Relaxed structures: Fm-3m PbS(100) on P4mm PbTiO3(210)

2 cells of PbS(100) on 1 of PbTiO3(210), with [011] along [001]; the film is strained by +3.6% and −1.7% in the plane and −0.1% along its normal. The learned potential PET-MAD placed the film on the substrate, for up to three pairs of terminations. DFT then relaxed up to 6 Å on each side of the interface, with the rest of the substrate held and the rest of the film rigid, and the same atoms of each slab alone.

The interface (33 O, 27 Pb, 16 S and 11 Ti atoms), relaxed in r2SCAN+rVV10:
87
Lattice="4.1329 0 0 0 8.7102 0 0 0 56" pbc="T T F"
O 2.487 1.316 7.271
Pb 0.225 5.2 7.677
O 0.367 2.899 8.317
O 2.536 7.063 8.281
Ti 2.187 2.605 8.436
Pb 3.989 0.124 8.464
O 2.481 4.507 8.783
O 0.429 6.029 9.854
Ti 2.269 6.264 9.891
O 2.516 1.748 10.02
O 2.512 7.815 10.925
Pb 0.052 3.524 11.004
Ti 2.203 0.833 11.728
O 2.556 5.167 11.692
O 0.447 0.874 11.771
O 2.542 2.613 12.593
Pb 0.016 6.968 12.593
O 2.542 0 13.464
O 0.443 4.355 13.464
Ti 2.231 4.355 13.464
Pb 0.016 1.742 14.335
O 2.542 6.097 14.335
O 2.542 3.484 15.206
O 0.443 7.839 15.206
Ti 2.231 7.839 15.206
O 2.542 0.871 16.077
Pb 0.016 5.226 16.077
O 0.443 2.613 16.948
Ti 2.231 2.613 16.948
O 2.542 6.968 16.948
Pb 0.016 0 17.819
O 2.542 4.355 17.819
O 2.542 1.742 18.69
O 0.443 6.097 18.69
Ti 2.231 6.097 18.69
Pb 0.016 3.484 19.561
O 2.542 7.839 19.561
O 0.443 0.871 20.432
Ti 2.231 0.871 20.432
O 2.542 5.226 20.432
Pb 0.02 6.976 21.304
O 2.543 2.623 21.369
O 2.559 0.018 22.101
O 0.474 4.363 22.241
Ti 2.238 4.374 22.202
Pb 0.076 1.639 22.948
O 2.57 6.111 23.008
O 0.396 7.848 23.79
Ti 2.181 7.811 23.913
O 2.58 3.655 24.103
O 2.408 0.956 24.569
Pb 4.054 5.381 24.872
Ti 2.289 2.421 25.52
O 2.41 7.055 25.546
O 0.533 2.739 25.759
Pb 1.177 7.54 27.465
S 2.68 1.222 27.769
S 2.715 5.245 27.974
Pb 0.625 3.229 28.303
Pb 2.845 5.507 30.919
S 0.831 7.572 30.852
Pb 2.83 1.036 30.996
S 0.823 3.17 31.114
S 2.836 1.055 33.907
Pb 0.77 3.232 33.907
S 2.836 5.41 33.907
Pb 0.77 7.587 33.907
Pb 2.836 1.055 36.876
S 0.77 3.232 36.876
Pb 2.836 5.41 36.876
S 0.77 7.587 36.876
S 2.836 1.055 39.846
Pb 0.77 3.232 39.846
S 2.836 5.41 39.846
Pb 0.77 7.587 39.846
Pb 2.836 1.055 42.815
S 0.77 3.232 42.815
Pb 2.836 5.41 42.815
S 0.77 7.587 42.815
Pb 0.776 3.233 45.92
Pb 0.776 7.588 45.92
S 2.844 1.052 45.961
S 2.844 5.407 45.961
Pb 2.833 1.057 48.722
S 0.764 3.226 48.685
Pb 2.833 5.412 48.722
S 0.764 7.581 48.685

The strained slab of Fm-3m PbS(100) alone (16 Pb and 16 S atoms), relaxed in r2SCAN+rVV10:
32
Lattice="4.1329 0 0 0 8.7102 0 0 0 34.56" pbc="T T F"
Pb 0.773 3.131 6.917
Pb 0.773 7.487 6.919
S 2.839 1.18 6.957
S 2.839 5.534 6.958
Pb 2.838 1.076 9.729
S 0.773 3.277 9.689
Pb 2.838 5.429 9.729
S 0.774 7.633 9.689
S 2.835 1.068 12.827
Pb 0.769 3.246 12.827
S 2.835 5.423 12.827
Pb 0.769 7.601 12.827
Pb 2.835 1.068 15.797
S 0.769 3.246 15.797
Pb 2.835 5.423 15.797
S 0.769 7.601 15.797
S 2.835 1.068 18.766
Pb 0.769 3.246 18.766
S 2.835 5.423 18.766
Pb 0.769 7.601 18.766
Pb 2.835 1.068 21.735
S 0.769 3.246 21.735
Pb 2.835 5.423 21.735
S 0.769 7.601 21.735
Pb 0.775 3.246 24.84
Pb 0.775 7.601 24.84
S 2.843 1.065 24.881
S 2.843 5.42 24.881
Pb 2.833 1.07 27.643
S 0.764 3.239 27.605
Pb 2.833 5.425 27.643
S 0.764 7.594 27.605

The interface (33 O, 27 Pb, 16 S and 11 Ti atoms), relaxed in r2SCAN+rVV10:
87
Lattice="4.1329 0 0 0 8.7102 0 0 0 56" pbc="T T F"
O 0.549 2.516 7.08
Ti 2.258 2.722 7.537
O 2.388 7.176 7.472
Pb 0.102 8.415 8.124
O 2.443 4.346 8.211
Ti 2.212 6.16 8.916
O 2.506 1.66 8.957
O 0.398 6.185 9.116
O 2.563 7.834 10.011
Pb 0.036 3.622 10.068
Ti 2.231 0.823 10.814
O 0.466 0.871 10.773
O 2.557 5.187 10.832
O 2.568 2.607 11.649
Pb 0.001 6.95 11.641
O 2.542 0 12.552
O 0.443 4.355 12.552
Ti 2.231 4.355 12.552
Pb 0.016 1.742 13.422
O 2.542 6.097 13.422
O 2.542 3.484 14.294
O 0.443 7.839 14.294
Ti 2.231 7.839 14.294
O 2.542 0.871 15.165
Pb 0.016 5.226 15.165
O 0.443 2.613 16.036
Ti 2.231 2.613 16.036
O 2.542 6.968 16.036
Pb 0.016 0 16.907
O 2.542 4.355 16.907
O 2.542 1.742 17.778
O 0.443 6.097 17.778
Ti 2.231 6.097 17.778
Pb 0.016 3.484 18.649
O 2.542 7.839 18.649
O 0.443 0.871 19.52
Ti 2.231 0.871 19.52
O 2.542 5.226 19.52
O 2.538 2.619 20.364
Pb 4.127 6.938 20.419
O 0.435 4.339 21.196
Ti 2.193 4.383 21.249
O 2.538 0.07 21.313
Pb 0.071 1.692 21.955
O 2.467 6.124 22.049
O 2.482 3.46 22.959
Ti 2.262 7.644 23.083
O 0.427 7.891 23.11
O 2.476 0.741 24.2
Ti 2.2 2.604 24.498
O 0.387 2.374 24.651
O 2.497 6.872 24.742
Pb 4.111 5.244 25.019
Pb 0.256 0.07 25.32
O 2.473 3.83 25.842
S 0.164 5.888 28.024
Pb 2.243 3.533 28.133
S 0.152 1.53 28.197
Pb 2.248 7.839 28.191
S 2.249 7.96 30.938
Pb 0.181 1.41 31.013
Pb 0.181 5.684 31.086
S 2.257 3.641 31.183
S 0.185 1.413 34.06
Pb 2.251 3.591 34.06
S 0.185 5.768 34.06
Pb 2.251 7.946 34.06
Pb 0.185 1.413 37.03
S 2.251 3.591 37.03
Pb 0.185 5.768 37.03
S 2.251 7.946 37.03
S 0.185 1.413 39.999
Pb 2.251 3.591 39.999
S 0.185 5.768 39.999
Pb 2.251 7.946 39.999
Pb 0.185 1.413 42.968
S 2.251 3.591 42.968
Pb 0.185 5.768 42.968
S 2.251 7.946 42.968
S 0.192 1.41 46.114
Pb 2.257 3.591 46.074
S 0.192 5.765 46.114
Pb 2.257 7.946 46.074
S 2.246 3.584 48.838
S 2.246 7.939 48.838
Pb 0.182 1.415 48.876
Pb 0.182 5.77 48.876
